Relaxed structures from a DFT study of NO adsorbed on Al-terminated γ-TiAl(110)

They can include metastable forms and reference structures, such as a clean host or a free molecule. Learned potentials proposed many of the starting structures, and made any amorphous part.

A slab (Al48NOTi36), relaxed in rev-vdW-DF2 with the first 48 atoms held:
86
Lattice="12.1905 0 0 -4.0635 11.2331 0 0 0 22.5" pbc="T T F"
Al 0 1.404 6
Al 4.064 1.404 6
Al 8.127 1.404 6
Al 0 4.212 6
Al 4.064 4.212 6
Al 8.127 4.212 6
Al 0 7.021 6
Al 4.064 7.021 6
Al 8.127 7.021 6
Al 0 9.829 6
Al 4.064 9.829 6
Al 8.127 9.829 6
Ti 2.032 0 7.404
Ti 6.095 0 7.404
Ti 10.159 0 7.404
Ti 2.032 2.808 7.404
Ti 6.095 2.808 7.404
Ti 10.159 2.808 7.404
Ti -2.032 5.617 7.404
Ti 2.032 5.617 7.404
Ti 6.095 5.617 7.404
Ti -2.032 8.425 7.404
Ti 2.032 8.425 7.404
Ti 6.095 8.425 7.404
Al 0 1.404 8.808
Al 4.064 1.404 8.808
Al 8.127 1.404 8.808
Al 0 4.212 8.808
Al 4.064 4.212 8.808
Al 8.127 4.212 8.808
Al 0 7.021 8.808
Al 4.064 7.021 8.808
Al 8.127 7.021 8.808
Al 0 9.829 8.808
Al 4.064 9.829 8.808
Al 8.127 9.829 8.808
Ti 2.032 0 10.212
Ti 6.095 0 10.212
Ti 10.159 0 10.212
Ti 2.032 2.808 10.212
Ti 6.095 2.808 10.212
Ti 10.159 2.808 10.212
Ti -2.032 5.617 10.212
Ti 2.032 5.617 10.212
Ti 6.095 5.617 10.212
Ti -2.032 8.425 10.212
Ti 2.032 8.425 10.212
Ti 6.095 8.425 10.212
Al -0.005 1.41 11.634
Al 4.059 1.387 11.616
Al 8.13 1.415 11.626
Al 4.06 4.217 11.619
Al 8.128 4.221 11.642
Al 0.014 7.011 11.648
Al 4.066 7.023 11.642
Al 0.008 9.825 11.629
Al 4.067 9.816 11.63
Al 8.114 9.843 11.622
Al -0.006 4.219 11.653
Al 8.131 7.009 11.671
Ti 10.127 0.01 13.025
Ti 2.071 2.791 13.02
Ti 6.037 2.782 13.003
Ti -2.059 8.49 13.024
Ti 2.065 11.227 13.013
Ti 10.153 2.828 13.061
Ti 2.043 5.607 13.053
Ti 6.08 5.589 13.072
Ti 2.014 8.421 13.078
Ti 6.128 8.424 13.063
Ti -2.026 11.228 13.053
Ti 10.141 5.613 13.219
Al -0.009 1.399 14.346
Al 8.014 4.12 14.341
Al 0.069 9.866 14.35
Al 4.064 1.392 14.355
Al 8.113 1.396 14.351
Al 0.092 4.161 14.366
Al 4.057 4.197 14.355
Al 4.071 7.022 14.361
Al 4.073 9.821 14.352
Al 8.095 9.856 14.357
Al 0.229 6.993 14.545
N -1.67 7.23 14.488
Al 7.837 6.977 14.563
O 9.534 6.389 15.118

A slab (Al48NOTi36), relaxed in rev-vdW-DF2 with the first 48 atoms held:
86
Lattice="12.1905 0 0 -4.0635 11.2331 0 0 0 22.5" pbc="T T F"
Al 0 1.404 6
Al 4.064 1.404 6
Al 8.127 1.404 6
Al 0 4.212 6
Al 4.064 4.212 6
Al 8.127 4.212 6
Al 0 7.021 6
Al 4.064 7.021 6
Al 8.127 7.021 6
Al 0 9.829 6
Al 4.064 9.829 6
Al 8.127 9.829 6
Ti 2.032 0 7.404
Ti 6.095 0 7.404
Ti 10.159 0 7.404
Ti 2.032 2.808 7.404
Ti 6.095 2.808 7.404
Ti 10.159 2.808 7.404
Ti -2.032 5.617 7.404
Ti 2.032 5.617 7.404
Ti 6.095 5.617 7.404
Ti -2.032 8.425 7.404
Ti 2.032 8.425 7.404
Ti 6.095 8.425 7.404
Al 0 1.404 8.808
Al 4.064 1.404 8.808
Al 8.127 1.404 8.808
Al 0 4.212 8.808
Al 4.064 4.212 8.808
Al 8.127 4.212 8.808
Al 0 7.021 8.808
Al 4.064 7.021 8.808
Al 8.127 7.021 8.808
Al 0 9.829 8.808
Al 4.064 9.829 8.808
Al 8.127 9.829 8.808
Ti 2.032 0 10.212
Ti 6.095 0 10.212
Ti 10.159 0 10.212
Ti 2.032 2.808 10.212
Ti 6.095 2.808 10.212
Ti 10.159 2.808 10.212
Ti -2.032 5.617 10.212
Ti 2.032 5.617 10.212
Ti 6.095 5.617 10.212
Ti -2.032 8.425 10.212
Ti 2.032 8.425 10.212
Ti 6.095 8.425 10.212
Al 0.001 1.403 11.632
Al 4.068 1.384 11.623
Al 8.125 1.428 11.64
Al 0.005 4.215 11.647
Al 4.072 4.21 11.626
Al 0 7.03 11.637
Al 4.072 7.03 11.62
Al 8.121 7 11.64
Al 0 9.818 11.637
Al 4.07 9.835 11.623
Al 8.123 9.833 11.628
Al 8.123 4.213 11.66
Ti 10.134 0.025 13.03
Ti 2.054 2.784 13.046
Ti 2.054 5.64 13.047
Ti -2.085 8.412 13.048
Ti 6.107 8.427 13.016
Ti 2.057 11.227 13.027
Ti 6.017 2.813 13.085
Ti 10.19 2.821 13.095
Ti -2.003 5.616 13.097
Ti 6.019 5.601 13.084
Ti 2.074 8.43 13.053
Ti -2.032 11.22 13.057
Al 0.01 9.812 14.35
Al 4.088 1.34 14.36
Al -0.023 1.371 14.358
Al 8.115 1.428 14.356
Al 8.095 4.212 14.372
Al 8.098 7 14.36
Al -0.019 7.068 14.352
Al 4.101 7.068 14.364
Al 4.085 9.848 14.364
Al 8.108 9.829 14.362
Al -0.011 4.218 14.481
N 1.97 4.213 14.455
Al 4.225 4.207 14.649
O 2.752 4.205 15.703
